Relaxed structures from a DFT study of the C54 TiSi2(001) / 15.4 O atoms per nm² / bcc Mo(110) junction

They can include metastable forms and reference structures, such as a clean host or a free molecule. Learned potentials proposed many of the starting structures, and made any amorphous part.

The stack (Mo59O12Si52Ti26), relaxed in r2SCAN under constraints:
149
Lattice="8.2254 0 0 0.3277 9.4739 0 0 0 39" pbc="T T F"
Si 0.713 1.214 6.5
Si 3.481 1.155 6.5
Ti 6.21 1.184 6.507
Si 7.676 3.523 6.5
Ti 2.179 3.553 6.507
Si 4.908 3.582 6.5
Si 3.645 5.892 6.5
Ti 6.374 5.921 6.507
Si 0.877 5.951 6.5
Ti 2.343 8.29 6.507
Si 5.072 8.319 6.5
Si 7.84 8.26 6.5
Ti 0 0 8.623
Si 2.729 0.03 8.63
Si 1.466 2.339 8.63
Ti 4.195 2.368 8.623
Si 6.923 2.398 8.63
Ti 0.164 4.737 8.623
Si 5.661 4.707 8.63
Si 2.893 4.767 8.63
Si 1.63 7.076 8.63
Ti 4.359 7.105 8.623
Si 7.087 7.135 8.63
Si 5.824 9.444 8.63
Si 6.842 0.048 10.774
Si 5.579 2.318 10.79
Ti 0.084 2.366 10.802
Si 2.798 2.382 10.772
Si 1.548 4.705 10.755
Ti 4.279 4.733 10.78
Si 6.994 4.754 10.752
Ti 0.248 7.116 10.756
Si 5.743 7.074 10.756
Si 2.972 7.16 10.767
Si 1.715 9.429 10.781
Ti 4.439 9.468 10.79
Si 7.724 5.879 12.82
Ti 2.08 1.164 12.929
Si 4.799 1.192 12.927
Si 3.537 3.504 12.885
Si 0.858 3.61 12.934
Ti 6.341 3.552 12.915
Ti 2.286 5.921 12.859
Si 5.013 5.956 12.89
Si 3.726 8.246 12.95
Si 0.941 8.297 12.93
Ti 6.445 8.284 12.883
Si 7.608 1.12 12.953
Si 0.779 6.058 14.788
Si 4.847 3.589 14.895
Si 3.727 5.907 15.004
Si 3.43 0.997 15.091
Si 0.659 1.153 15.143
Ti 6.141 1.206 15.095
Si 7.857 3.47 15.055
Ti 6.429 5.885 15.133
Si 5.097 8.219 15.067
Si 7.759 8.313 15.074
Ti 2.263 3.454 15.166
Ti 2.292 8.266 15.16
O 6.156 1.531 17.061
Ti 4.366 2.301 17.052
Si 8.235 4.675 17.067
O 6.922 5.682 17.144
O 2.536 3.416 17.186
O 2.285 8.096 17.192
Ti 7.41 0.125 17.342
Ti 4.076 8.831 17.345
Ti 3.429 5.189 17.443
O 1.349 5.677 17.441
O 4.948 3.988 17.872
O 4.52 6.923 17.928
O 3.312 1.083 18.268
O 8.279 3.633 18.321
O 6.004 8.966 18.329
Si 1.566 7.114 18.368
O 8.251 7.718 18.366
Ti 1.578 2.292 18.53
O 0.395 0.898 18.569
Ti 6.393 6.947 18.552
Si 5.314 4.38 19.446
Si 5.743 0.282 19.866
Mo 3.66 6.331 19.887
Mo 7.574 4.162 20.345
Mo 3.405 1.357 20.509
Mo 8.169 0.921 20.666
Si 6.298 6.173 20.933
Si 5.923 2.399 20.964
Si 3.597 3.936 21.028
Si 1.548 5.486 20.961
Si 2.327 8.711 21.008
Si 1.405 2.928 21.053
Si 4.716 8.261 21.056
Si 7.396 8.235 21.157
Mo 5.219 4.896 22.837
Mo 7.502 3.133 22.949
Mo 8.2 5.744 22.925
Mo 2.985 6.702 22.908
Mo 1.442 1.415 23.04
Mo 4.417 2.309 23.03
Mo 0.836 8.363 23.029
Mo 6.577 0.627 23.058
Mo 6.027 7.529 23.137
Mo 3.844 9.274 23.146
Mo 2.22 4.087 23.168
Mo 8.069 1.027 25.24
Mo 5.904 2.786 25.206
Mo 0.672 3.624 25.22
Mo 3.733 4.495 25.23
Mo 6.732 5.331 25.192
Mo 1.514 6.221 25.208
Mo 4.513 7.047 25.23
Mo 5.051 0.194 25.281
Mo 2.883 1.92 25.284
Mo 7.568 7.91 25.258
Mo 2.349 8.792 25.257
Mo 6.567 0.614 27.45
Mo 7.401 3.192 27.434
Mo 5.225 4.915 27.445
Mo 8.241 5.768 27.44
Mo 3.033 6.635 27.44
Mo 6.057 7.489 27.45
Mo 1.366 1.477 27.456
Mo 4.387 2.343 27.457
Mo 2.197 4.067 27.453
Mo 0.851 8.357 27.458
Mo 3.879 9.219 27.455
Mo 5.056 0.18 29.671
Mo 8.077 1.041 29.671
Mo 2.872 1.902 29.671
Mo 5.893 2.763 29.671
Mo 0.688 3.625 29.671
Mo 3.709 4.486 29.671
Mo 6.73 5.347 29.671
Mo 1.525 6.208 29.671
Mo 4.546 7.07 29.671
Mo 7.567 7.931 29.671
Mo 2.363 8.792 29.671
Mo 6.566 0.61 31.888
Mo 1.362 1.471 31.888
Mo 4.382 2.333 31.888
Mo 7.403 3.194 31.888
Mo 2.199 4.055 31.888
Mo 5.22 4.916 31.888
Mo 8.24 5.778 31.888
Mo 3.036 6.639 31.888
Mo 6.057 7.5 31.888
Mo 0.852 8.362 31.888
Mo 3.873 9.223 31.888

The stack (Mo58O12Si52Ti26), relaxed in r2SCAN under constraints:
148
Lattice="8.2254 0 0 0.3277 9.4739 0 0 0 39" pbc="T T F"
Si 0.713 1.214 6.5
Si 3.481 1.155 6.5
Ti 6.21 1.184 6.507
Si 7.676 3.523 6.5
Ti 2.179 3.553 6.507
Si 4.908 3.582 6.5
Si 3.645 5.892 6.5
Ti 6.374 5.921 6.507
Si 0.877 5.951 6.5
Ti 2.343 8.29 6.507
Si 5.072 8.319 6.5
Si 7.84 8.26 6.5
Ti 0 0 8.623
Si 2.729 0.03 8.63
Si 1.466 2.339 8.63
Ti 4.195 2.368 8.623
Si 6.923 2.398 8.63
Ti 0.164 4.737 8.623
Si 5.661 4.707 8.63
Si 2.893 4.767 8.63
Si 1.63 7.076 8.63
Ti 4.359 7.105 8.623
Si 7.087 7.135 8.63
Si 5.824 9.444 8.63
Si 6.838 0.048 10.749
Ti 4.115 0.005 10.784
Si 5.587 2.338 10.788
Ti 0.087 2.376 10.792
Si 2.812 2.425 10.768
Si 1.551 4.702 10.778
Ti 4.273 4.725 10.788
Si 7.012 4.773 10.787
Si 5.732 7.045 10.751
Si 2.969 7.136 10.775
Ti 8.468 7.105 10.779
Si 1.705 9.428 10.766
Ti 6.447 8.273 12.822
Si 7.556 1.121 12.893
Ti 2.117 1.183 12.851
Si 3.545 3.519 12.945
Ti 6.292 3.565 12.933
Ti 2.234 5.93 12.924
Si 4.982 5.944 12.902
Si 7.777 5.878 12.918
Si 0.954 8.332 12.924
Si 3.716 8.254 12.899
Si 4.843 1.204 12.954
Si 0.824 3.598 12.96
Si 0.714 1.179 14.911
Si 4.882 3.404 15.025
Si 3.623 5.954 14.997
Si 5.104 8.239 15.005
Si 7.736 8.194 14.973
Si 3.493 1.052 15.053
Si 7.663 3.387 15.082
Ti 6.367 5.915 15.063
Ti 2.368 8.343 15.115
Ti 6.175 1.034 15.233
Ti 2.206 3.419 15.227
Si 0.931 5.99 15.169
O 6.318 5.485 17.088
Ti 1.793 1.053 17.199
O 2.319 2.946 17.212
O 5.883 0.776 17.317
Ti 4.326 2.476 17.32
Si 7.239 4.118 17.251
Ti 4.43 5.918 17.301
Si 1.341 7.092 17.314
Ti 6.525 8.28 17.278
O 2.271 8.514 17.301
O 0.1 1.339 17.724
O 8.128 7.552 17.895
O 0.354 4.472 18.046
O 4.878 7.652 18.05
O 6.34 3.035 18.155
O 4.035 4.334 18.154
O 2.312 6.283 18.429
O 3.377 1.022 18.486
Si 6.917 1.463 18.543
Ti 2.129 4.248 18.689
Ti 3.531 8.625 19.067
Mo 2.99 1.659 20.578
Si 0.645 2.472 20.673
Si 8.372 4.699 20.739
Mo 1.846 6.436 20.703
Mo 7.287 0.578 20.813
Si 7.775 7.498 20.871
Si 6.19 5.513 21.01
Si 1.835 9.031 21.01
Si 5.225 9.293 21.01
Si 5.44 2.279 21.068
Si 3.419 4.247 21.051
Si 4.231 7.039 21.118
Mo 7.085 3.098 22.898
Mo 1.036 1.346 22.988
Mo 1.831 3.939 22.951
Mo 7.959 5.736 23.036
Mo 5.825 7.437 23.023
Mo 3.555 9.145 23.049
Mo 4.013 2.24 23.107
Mo 4.909 4.805 23.063
Mo 2.774 6.547 23.143
Mo 0.59 8.261 23.087
Mo 6.2 0.559 23.164
Mo 0.377 3.532 25.2
Mo 4.727 0.093 25.294
Mo 7.763 0.967 25.263
Mo 2.545 1.817 25.265
Mo 5.598 2.708 25.253
Mo 3.38 4.387 25.259
Mo 6.435 5.261 25.259
Mo 1.231 6.11 25.287
Mo 4.275 6.974 25.276
Mo 7.272 7.853 25.27
Mo 2.061 8.707 25.265
Mo 6.261 0.533 27.477
Mo 1.051 1.392 27.468
Mo 4.072 2.252 27.477
Mo 7.093 3.112 27.463
Mo 1.883 3.966 27.472
Mo 4.909 4.826 27.477
Mo 7.93 5.687 27.466
Mo 2.725 6.549 27.478
Mo 5.747 7.411 27.479
Mo 0.544 8.278 27.48
Mo 3.568 9.138 27.475
Mo 4.748 0.096 29.695
Mo 7.769 0.957 29.695
Mo 2.564 1.818 29.695
Mo 5.585 2.68 29.695
Mo 0.381 3.541 29.695
Mo 3.402 4.402 29.695
Mo 6.422 5.263 29.695
Mo 1.218 6.125 29.695
Mo 4.239 6.986 29.695
Mo 7.26 7.847 29.695
Mo 2.055 8.709 29.695
Mo 6.259 0.527 31.912
Mo 1.054 1.388 31.912
Mo 4.075 2.249 31.912
Mo 7.096 3.11 31.912
Mo 1.891 3.972 31.912
Mo 4.912 4.833 31.912
Mo 7.933 5.694 31.912
Mo 2.728 6.555 31.912
Mo 5.749 7.417 31.912
Mo 0.545 8.278 31.912
Mo 3.565 9.139 31.912

The stack (Mo59O12Si52Ti26), relaxed in r2SCAN under constraints:
149
Lattice="8.2254 0 0 0.3277 9.4739 0 0 0 39" pbc="T T F"
Si 0.713 1.214 6.5
Si 3.481 1.155 6.5
Ti 6.21 1.184 6.507
Si 7.676 3.523 6.5
Ti 2.179 3.553 6.507
Si 4.908 3.582 6.5
Si 3.645 5.892 6.5
Ti 6.374 5.921 6.507
Si 0.877 5.951 6.5
Ti 2.343 8.29 6.507
Si 5.072 8.319 6.5
Si 7.84 8.26 6.5
Ti 0 0 8.623
Si 2.729 0.03 8.63
Si 1.466 2.339 8.63
Ti 4.195 2.368 8.623
Si 6.923 2.398 8.63
Ti 0.164 4.737 8.623
Si 5.661 4.707 8.63
Si 2.893 4.767 8.63
Si 1.63 7.076 8.63
Ti 4.359 7.105 8.623
Si 7.087 7.135 8.63
Si 5.824 9.444 8.63
Si 6.841 0.051 10.768
Si 5.581 2.322 10.796
Ti 0.085 2.368 10.801
Si 2.801 2.396 10.773
Si 1.547 4.71 10.76
Ti 4.279 4.736 10.783
Si 6.992 4.75 10.754
Si 5.738 7.069 10.757
Ti 8.47 7.118 10.752
Si 2.968 7.158 10.764
Si 1.716 9.435 10.778
Ti 4.441 9.472 10.792
Si 7.712 5.882 12.814
Si 7.605 1.126 12.95
Ti 2.088 1.172 12.926
Si 4.805 1.192 12.941
Si 3.558 3.508 12.896
Si 0.862 3.612 12.933
Ti 6.347 3.55 12.928
Ti 2.287 5.925 12.868
Si 5.006 5.955 12.906
Si 3.719 8.245 12.935
Si 0.932 8.302 12.913
Ti 6.44 8.285 12.873
Si 0.759 6.027 14.78
Si 4.87 3.585 14.923
Si 3.716 5.865 15.044
Si 5.065 8.216 15.039
Si 3.43 1.001 15.112
Si 0.654 1.165 15.099
Ti 6.151 1.196 15.109
Si 7.868 3.51 15.084
Ti 6.423 5.895 15.15
Ti 2.271 8.267 15.118
Si 7.756 8.32 15.052
Ti 2.276 3.483 15.171
O 6.183 1.517 17.081
Si 8.167 4.655 17.12
O 2.202 8.06 17.119
Ti 4.396 2.287 17.168
O 2.556 3.412 17.18
O 6.887 5.69 17.188
Ti 3.999 8.785 17.305
Ti 7.443 0.098 17.395
O 1.285 5.656 17.428
Ti 3.385 5.184 17.55
O 5 4.122 17.899
O 4.415 6.852 18.022
O 5.922 8.817 18.138
O 3.284 1.029 18.201
Si 1.466 7.119 18.315
O 8.154 7.712 18.324
O 0.592 0.843 18.439
O 8.276 3.612 18.371
Ti 1.608 2.354 18.557
Ti 6.267 6.892 18.623
Si 5.361 3.584 19.447
Si 5.81 0.255 19.575
Mo 3.354 6.599 19.936
Mo 3.91 1.709 20.17
Mo 8.11 0.671 20.423
Mo 7.764 3.93 20.493
Si 3.461 4.232 20.8
Si 5.769 5.612 20.9
Si 1.207 5.733 20.856
Si 1.751 8.3 20.91
Si 4.245 8.77 20.917
Si 6.275 2.119 21.052
Si 1.631 2.468 21.07
Si 6.75 8.016 21.089
Mo 2.453 0.203 22.801
Mo 7.29 6.125 22.885
Mo 5.386 0.92 22.951
Mo 0.143 1.89 22.955
Mo 3.32 2.768 22.964
Mo 6.319 3.635 23.044
Mo 1.148 4.393 22.987
Mo 4.194 5.302 23.003
Mo 2.088 6.96 23.015
Mo 5.055 7.797 23.047
Mo 8.135 8.718 23.006
Mo 4.001 0.542 25.14
Mo 7.003 1.396 25.162
Mo 1.801 2.262 25.161
Mo 4.821 3.117 25.194
Mo 7.849 4.008 25.178
Mo 2.664 4.852 25.217
Mo 5.698 5.719 25.194
Mo 0.487 6.563 25.181
Mo 3.491 7.462 25.197
Mo 6.542 8.28 25.171
Mo 1.326 9.179 25.161
Mo 2.484 0.121 27.389
Mo 5.511 0.963 27.389
Mo 0.303 1.842 27.384
Mo 3.331 2.69 27.386
Mo 6.347 3.556 27.392
Mo 1.149 4.416 27.397
Mo 4.167 5.285 27.391
Mo 7.197 6.143 27.394
Mo 1.987 7.011 27.392
Mo 5.009 7.867 27.393
Mo 8.033 8.732 27.389
Mo 4.003 0.545 29.611
Mo 7.024 1.406 29.611
Mo 1.82 2.267 29.611
Mo 4.84 3.128 29.611
Mo 7.861 3.99 29.611
Mo 2.657 4.851 29.611
Mo 5.678 5.712 29.611
Mo 0.473 6.573 29.611
Mo 3.494 7.435 29.611
Mo 6.515 8.296 29.611
Mo 1.31 9.157 29.611
Mo 2.493 0.114 31.828
Mo 5.514 0.975 31.828
Mo 0.309 1.836 31.828
Mo 3.33 2.698 31.828
Mo 6.351 3.559 31.828
Mo 1.146 4.42 31.828
Mo 4.167 5.281 31.828
Mo 7.188 6.143 31.828
Mo 1.984 7.004 31.828
Mo 5.004 7.865 31.828
Mo 8.025 8.727 31.828

The stack (Mo60O12Si52Ti26), relaxed in r2SCAN under constraints:
150
Lattice="8.2254 0 0 0.3277 9.4739 0 0 0 39" pbc="T T F"
Si 0.713 1.214 6.5
Si 3.481 1.155 6.5
Ti 6.21 1.184 6.507
Si 7.676 3.523 6.5
Ti 2.179 3.553 6.507
Si 4.908 3.582 6.5
Si 3.645 5.892 6.5
Ti 6.374 5.921 6.507
Si 0.877 5.951 6.5
Ti 2.343 8.29 6.507
Si 5.072 8.319 6.5
Si 7.84 8.26 6.5
Ti 0 0 8.623
Si 2.729 0.03 8.63
Si 1.466 2.339 8.63
Ti 4.195 2.368 8.623
Si 6.923 2.398 8.63
Ti 0.164 4.737 8.623
Si 5.661 4.707 8.63
Si 2.893 4.767 8.63
Si 1.63 7.076 8.63
Ti 4.359 7.105 8.623
Si 7.087 7.135 8.63
Si 5.824 9.444 8.63
Si 6.84 0.046 10.77
Si 5.589 2.34 10.78
Ti 0.085 2.368 10.8
Si 2.807 2.397 10.779
Si 1.547 4.701 10.75
Ti 4.275 4.737 10.791
Si 6.993 4.762 10.764
Ti 0.252 7.117 10.772
Si 5.738 7.069 10.768
Si 2.973 7.158 10.756
Si 1.715 9.431 10.776
Ti 4.437 9.472 10.776
Ti 2.273 5.921 12.842
Si 7.731 5.879 12.848
Si 7.612 1.111 12.942
Ti 2.064 1.167 12.907
Si 4.831 1.199 12.88
Si 3.554 3.516 12.927
Si 0.848 3.614 12.929
Ti 6.323 3.557 12.94
Si 4.996 5.957 12.925
Si 3.701 8.256 12.917
Ti 6.455 8.285 12.885
Si 0.964 8.306 12.963
Si 0.824 6.085 14.815
Si 3.496 1.061 14.936
Si 7.859 3.379 15.035
Si 4.859 3.629 15.008
Si 3.635 5.873 15.008
Si 5.021 8.173 14.994
Ti 6.166 1.2 15.07
Ti 6.418 5.898 15.137
Si 7.768 8.287 15.1
Si 0.638 1.084 15.164
Ti 2.249 3.416 15.166
Ti 2.361 8.275 15.26
Si 8.301 4.586 17.016
O 6.054 1.29 17.053
Ti 4.318 2.093 17.05
O 6.959 5.554 17.139
O 2.548 3.281 17.218
Ti 3.649 4.923 17.308
O 2.361 8.062 17.338
Ti 7.386 0.029 17.376
O 1.436 5.59 17.372
O 5.039 3.667 17.974
O 4.484 6.626 18.059
O 8.339 3.565 18.295
Si 1.511 6.985 18.268
O 8.182 7.636 18.318
O 3.202 1.016 18.371
O 5.902 8.749 18.46
O 0.374 0.832 18.609
Ti 1.556 2.233 18.603
Ti 6.405 6.726 18.566
Ti 3.861 8.52 18.569
Si 5.462 4.161 19.501
Si 5.722 0.271 19.897
Mo 3.98 6.064 20.081
Mo 7.737 4.044 20.34
Mo 0.62 7.086 20.467
Mo 3.47 1.174 20.566
Mo 8.102 0.847 20.704
Si 6 2.348 21.146
Si 1.467 2.73 21.143
Si 3.739 3.713 21.128
Si 1.787 5.115 21.072
Si 6.426 6.015 21.08
Si 4.666 8.158 21.172
Si 2.261 8.801 21.195
Si 7.099 8.373 21.423
Mo 2.932 6.624 22.928
Mo 5.149 4.855 23.048
Mo 8.215 5.645 23
Mo 7.489 3.054 23.098
Mo 1.406 1.331 23.172
Mo 4.408 2.221 23.175
Mo 0.764 8.3 23.187
Mo 6.562 0.592 23.28
Mo 2.218 3.95 23.281
Mo 5.947 7.41 23.313
Mo 3.825 9.182 23.267
Mo 3.708 4.421 25.344
Mo 6.713 5.238 25.329
Mo 1.484 6.137 25.329
Mo 5.008 0.113 25.435
Mo 8.034 0.965 25.407
Mo 2.856 1.827 25.428
Mo 5.881 2.716 25.37
Mo 0.65 3.555 25.355
Mo 4.475 6.972 25.388
Mo 7.535 7.818 25.389
Mo 2.307 8.692 25.38
Mo 6.535 0.532 27.595
Mo 1.336 1.394 27.594
Mo 4.351 2.27 27.597
Mo 7.369 3.118 27.583
Mo 2.164 3.985 27.594
Mo 5.194 4.839 27.587
Mo 8.212 5.692 27.575
Mo 2.996 6.553 27.581
Mo 6.02 7.408 27.591
Mo 0.818 8.276 27.596
Mo 3.841 9.141 27.609
Mo 5.021 0.101 29.812
Mo 8.042 0.963 29.812
Mo 2.837 1.824 29.812
Mo 5.858 2.685 29.812
Mo 0.654 3.546 29.812
Mo 3.675 4.408 29.812
Mo 6.695 5.269 29.812
Mo 1.491 6.13 29.812
Mo 4.512 6.991 29.812
Mo 7.533 7.853 29.812
Mo 2.328 8.714 29.812
Mo 6.532 0.532 32.029
Mo 1.327 1.393 32.029
Mo 4.348 2.254 32.029
Mo 7.369 3.116 32.029
Mo 2.164 3.977 32.029
Mo 5.185 4.838 32.029
Mo 8.206 5.7 32.029
Mo 3.001 6.561 32.029
Mo 6.022 7.422 32.029
Mo 0.818 8.283 32.029
Mo 3.838 9.145 32.029

The stack (Mo60O12Si52Ti26), relaxed in r2SCAN under constraints:
150
Lattice="8.2254 0 0 0.3277 9.4739 0 0 0 39" pbc="T T F"
Si 0.713 1.214 6.5
Si 3.481 1.155 6.5
Ti 6.21 1.184 6.507
Si 7.676 3.523 6.5
Ti 2.179 3.553 6.507
Si 4.908 3.582 6.5
Si 3.645 5.892 6.5
Ti 6.374 5.921 6.507
Si 0.877 5.951 6.5
Ti 2.343 8.29 6.507
Si 5.072 8.319 6.5
Si 7.84 8.26 6.5
Ti 0 0 8.623
Si 2.729 0.03 8.63
Si 1.466 2.339 8.63
Ti 4.195 2.368 8.623
Si 6.923 2.398 8.63
Ti 0.164 4.737 8.623
Si 5.661 4.707 8.63
Si 2.893 4.767 8.63
Si 1.63 7.076 8.63
Ti 4.359 7.105 8.623
Si 7.087 7.135 8.63
Si 5.824 9.444 8.63
Si 6.838 0.042 10.764
Si 5.591 2.337 10.798
Ti 0.094 2.368 10.78
Si 2.817 2.416 10.779
Si 1.548 4.704 10.76
Ti 4.27 4.731 10.794
Si 6.996 4.751 10.777
Si 5.734 7.043 10.763
Ti 0.245 7.109 10.76
Si 2.967 7.144 10.765
Si 1.712 9.441 10.767
Ti 4.436 9.466 10.789
Si 7.746 5.878 12.845
Si 7.638 1.133 12.888
Ti 2.121 1.178 12.889
Si 4.807 1.214 12.912
Si 0.873 3.603 12.913
Ti 2.248 5.924 12.882
Si 4.951 5.948 12.923
Si 3.692 8.233 12.938
Si 0.989 8.309 12.906
Ti 6.427 8.282 12.862
Si 3.546 3.538 12.976
Ti 6.332 3.55 12.977
Si 0.757 5.901 14.931
Si 7.845 8.155 14.916
Ti 6.259 1.106 15.007
Si 0.777 1.235 14.999
Ti 6.326 5.814 15.029
Si 3.483 1.083 15.054
Si 4.863 3.504 15.051
Si 7.859 3.593 15.102
Si 3.632 5.914 15.052
Si 5.04 8.192 15.08
Ti 2.268 8.285 15.237
Ti 2.262 3.546 15.367
O 6.391 1.12 16.949
Ti 8.04 0.211 17.036
Si 7.793 4.587 17.185
O 6.368 5.479 17.248
O 0.741 5.788 17.187
Ti 4.579 1.48 17.311
O 2.546 3.59 17.332
Ti 4.161 4.773 17.275
Ti 5.754 7.397 17.357
O 1.827 8.206 17.351
O 7.579 7.959 17.713
O 5.102 3.177 18.133
O 4.069 6.663 18.133
Si 0.751 7.133 18.197
O 5.286 9.067 18.368
O 8.163 3.644 18.456
O 3.022 1.083 18.561
O 0.385 1.001 18.676
Ti 1.558 2.459 18.701
Ti 3.269 8.484 18.761
Si 5.438 3.973 19.573
Si 5.614 0.124 19.888
Mo 3.984 5.904 20.108
Mo 7.706 3.926 20.561
Mo 0.863 6.925 20.591
Mo 8.148 0.744 20.722
Mo 3.431 1.133 20.723
Si 6.478 5.994 20.895
Si 1.875 4.938 21.132
Si 6.013 2.143 21.214
Si 3.787 3.583 21.244
Si 4.745 7.977 21.174
Si 1.447 2.615 21.27
Si 7.225 8.214 21.327
Si 2.362 8.684 21.273
Mo 5.364 4.681 22.945
Mo 3.055 6.45 23.008
Mo 8.3 5.502 23.085
Mo 1.505 1.149 23.239
Mo 7.592 2.869 23.16
Mo 0.856 8.145 23.217
Mo 6.653 0.39 23.279
Mo 4.502 2.049 23.257
Mo 6.089 7.261 23.305
Mo 3.938 8.998 23.304
Mo 2.325 3.81 23.359
Mo 5.991 2.549 25.406
Mo 0.762 3.38 25.414
Mo 3.832 4.253 25.404
Mo 6.828 5.07 25.376
Mo 1.606 5.978 25.37
Mo 4.612 6.791 25.401
Mo 7.651 7.647 25.42
Mo 2.428 8.525 25.43
Mo 8.143 0.782 25.456
Mo 2.966 1.66 25.474
Mo 5.453 9.413 25.474
Mo 6.65 0.358 27.635
Mo 1.452 1.222 27.638
Mo 4.471 2.091 27.645
Mo 7.485 2.945 27.628
Mo 2.285 3.816 27.634
Mo 5.313 4.67 27.625
Mo 8.327 5.521 27.616
Mo 3.116 6.382 27.619
Mo 6.137 7.235 27.632
Mo 0.935 8.101 27.64
Mo 3.96 8.963 27.64
Mo 8.161 0.788 29.854
Mo 2.956 1.65 29.854
Mo 5.977 2.511 29.854
Mo 0.773 3.372 29.854
Mo 3.793 4.233 29.854
Mo 6.814 5.095 29.854
Mo 1.61 5.956 29.854
Mo 4.631 6.817 29.854
Mo 7.651 7.678 29.854
Mo 2.447 8.54 29.854
Mo 5.468 9.401 29.854
Mo 6.65 0.358 32.07
Mo 1.446 1.219 32.07
Mo 4.467 2.08 32.07
Mo 7.488 2.941 32.07
Mo 2.283 3.803 32.07
Mo 5.304 4.664 32.07
Mo 8.325 5.525 32.07
Mo 3.12 6.386 32.07
Mo 6.141 7.248 32.07
Mo 0.936 8.109 32.07
Mo 3.957 8.97 32.07

The stack (Mo58O12Si52Ti26), relaxed in r2SCAN under constraints:
148
Lattice="8.2254 0 0 0.3277 9.4739 0 0 0 39" pbc="T T F"
Si 0.713 1.214 6.5
Si 3.481 1.155 6.5
Ti 6.21 1.184 6.507
Si 7.676 3.523 6.5
Ti 2.179 3.553 6.507
Si 4.908 3.582 6.5
Si 3.645 5.892 6.5
Ti 6.374 5.921 6.507
Si 0.877 5.951 6.5
Ti 2.343 8.29 6.507
Si 5.072 8.319 6.5
Si 7.84 8.26 6.5
Ti 0 0 8.623
Si 2.729 0.03 8.63
Si 1.466 2.339 8.63
Ti 4.195 2.368 8.623
Si 6.923 2.398 8.63
Ti 0.164 4.737 8.623
Si 5.661 4.707 8.63
Si 2.893 4.767 8.63
Si 1.63 7.076 8.63
Ti 4.359 7.105 8.623
Si 7.087 7.135 8.63
Si 5.824 9.444 8.63
Si 5.739 7.066 10.749
Ti 4.115 0.001 10.789
Si 6.843 0.053 10.758
Si 5.58 2.323 10.788
Ti 0.082 2.379 10.807
Si 2.8 2.404 10.775
Si 1.548 4.696 10.774
Ti 4.27 4.721 10.781
Si 7.006 4.771 10.766
Ti 0.252 7.116 10.768
Si 2.968 7.139 10.769
Si 1.706 9.43 10.776
Si 7.785 5.863 12.85
Ti 6.463 8.273 12.849
Si 7.552 1.119 12.919
Ti 2.075 1.19 12.897
Si 3.539 3.509 12.925
Ti 6.299 3.557 12.905
Ti 2.242 5.93 12.909
Si 4.986 5.941 12.869
Si 0.933 8.33 12.945
Si 3.692 8.274 12.9
Si 4.851 1.181 12.97
Si 0.809 3.613 12.99
Si 5.061 8.209 14.933
Si 0.654 1.136 15.021
Si 3.438 1.121 15.023
Si 4.889 3.463 14.981
Si 3.659 5.873 14.979
Ti 6.432 5.927 14.972
Si 7.654 3.322 15.076
Si 0.88 6.189 15.073
Ti 2.386 8.329 15.133
Si 7.77 8.315 15.058
Ti 2.193 3.443 15.21
Ti 6.099 1.046 15.335
O 6.534 5.647 16.945
Si 7.646 4.457 17.121
Ti 4.353 9.142 17.14
Ti 4.253 2.521 17.244
O 2.196 3.015 17.231
Ti 4.674 6.11 17.224
O 2.291 8.593 17.204
O 5.616 0.915 17.307
Si 1.479 6.966 17.399
Ti 1.489 1.093 17.497
O 0.777 5.146 17.75
O 5.362 7.806 17.934
O 4.322 4.316 17.954
O 2.828 6.343 18.136
O 7.037 3.424 18.216
O 3.267 1.068 18.318
O 8.468 7.545 18.341
Ti 7.115 8.918 18.264
O 8.13 0.833 18.382
Ti 2.47 4.441 18.598
Si 7.06 3.32 19.865
Mo 3.03 1.455 20.399
Mo 8.014 1.03 20.534
Mo 8.329 7.355 20.555
Si 1.127 3.108 20.691
Si 4.305 6.059 20.732
Si 4.257 8.389 20.742
Si 6.513 8.898 20.739
Si 5.504 1.853 20.793
Si 6.673 5.434 20.909
Si 1.615 5.469 20.918
Si 3.62 3.795 20.96
Si 1.983 8.927 20.987
Mo 7.221 3.263 22.77
Mo 2.813 6.776 22.779
Mo 5.836 7.606 22.808
Mo 1.181 1.535 22.867
Mo 5.003 4.955 22.919
Mo 6.371 0.729 22.991
Mo 4.194 2.352 22.985
Mo 2.01 4.08 22.985
Mo 8.079 5.851 22.967
Mo 0.56 8.484 22.975
Mo 3.632 9.357 23.002
Mo 7.863 1.146 25.139
Mo 5.709 2.857 25.126
Mo 0.459 3.689 25.105
Mo 3.504 4.583 25.146
Mo 6.526 5.437 25.106
Mo 1.332 6.304 25.117
Mo 4.342 7.143 25.094
Mo 7.346 8 25.127
Mo 2.141 8.88 25.133
Mo 4.842 0.242 25.154
Mo 2.666 2.002 25.17
Mo 6.356 0.693 27.34
Mo 1.153 1.555 27.345
Mo 4.173 2.417 27.34
Mo 7.192 3.282 27.333
Mo 1.986 4.145 27.345
Mo 5.011 4.996 27.339
Mo 8.033 5.856 27.333
Mo 2.824 6.725 27.337
Mo 5.845 7.573 27.342
Mo 0.638 8.442 27.343
Mo 3.669 9.298 27.339
Mo 4.847 0.26 29.562
Mo 7.868 1.122 29.562
Mo 2.663 1.983 29.562
Mo 5.684 2.844 29.562
Mo 0.479 3.705 29.562
Mo 3.5 4.567 29.562
Mo 6.521 5.428 29.562
Mo 1.316 6.289 29.562
Mo 4.337 7.151 29.562
Mo 7.358 8.012 29.562
Mo 2.154 8.873 29.562
Mo 6.357 0.691 31.779
Mo 1.153 1.552 31.779
Mo 4.173 2.414 31.779
Mo 7.194 3.275 31.779
Mo 1.99 4.136 31.779
Mo 5.011 4.997 31.779
Mo 8.031 5.859 31.779
Mo 2.827 6.72 31.779
Mo 5.848 7.581 31.779
Mo 0.643 8.442 31.779
Mo 3.664 9.304 31.779
